Relaxed surfaces of NbSiNO3 (Ima2)

Miller indices refer to the conventional cell with roughly a = 6.5 Å, b = 5.9 Å, c = 6.6 Å. A slab's termination, or an adsorbate's site, needn't be the most stable one. Unless it was free, the lattice is the bulk crystal's, which may come from another functional.

A (100) slab (8 N, 8 Nb, 24 O and 8 Si atoms), relaxed in r2SCAN:
48
Lattice="5.9548 0 0 0 6.4233 0 0 0 26.9158" pbc="T T F"
O 0.886 1.567 7.467
O 2.091 4.778 7.467
N 3.478 0.419 8.366
N 5.454 3.631 8.366
Si 2.171 1.538 8.47
Si 0.807 4.75 8.47
Nb 5.185 1.642 8.65
O 3.267 2.765 8.566
Nb 3.747 4.854 8.65
O 5.666 5.976 8.566
O 1.176 1.576 9.817
O 1.802 4.788 9.817
O 4.856 1.607 10.634
O 4.076 4.818 10.634
N 2.542 0.384 11.84
Si 3.733 1.56 11.84
Nb 0.82 1.651 11.83
O 2.709 2.824 11.842
N 0.435 3.596 11.84
Si 5.199 4.772 11.84
Nb 2.157 4.863 11.83
O 0.268 6.035 11.842
O 4.842 1.595 13.027
O 4.09 4.807 13.027
O 1.112 1.595 13.889
O 1.865 4.807 13.889
N 3.412 0.384 15.075
Si 2.222 1.56 15.076
Nb 5.135 1.651 15.086
O 3.245 2.824 15.074
N 5.52 3.596 15.075
Si 0.755 4.772 15.076
Nb 3.798 4.863 15.086
O 5.687 6.035 15.074
O 1.098 1.607 16.281
O 1.879 4.818 16.281
O 4.779 1.576 17.098
O 4.153 4.788 17.098
Nb 0.77 1.642 18.266
O 2.688 2.765 18.35
Nb 2.208 4.854 18.266
O 0.289 5.976 18.35
Si 3.784 1.538 18.445
Si 5.148 4.75 18.445
N 2.476 0.419 18.55
N 0.501 3.631 18.55
O 5.068 1.567 19.449
O 3.864 4.778 19.449
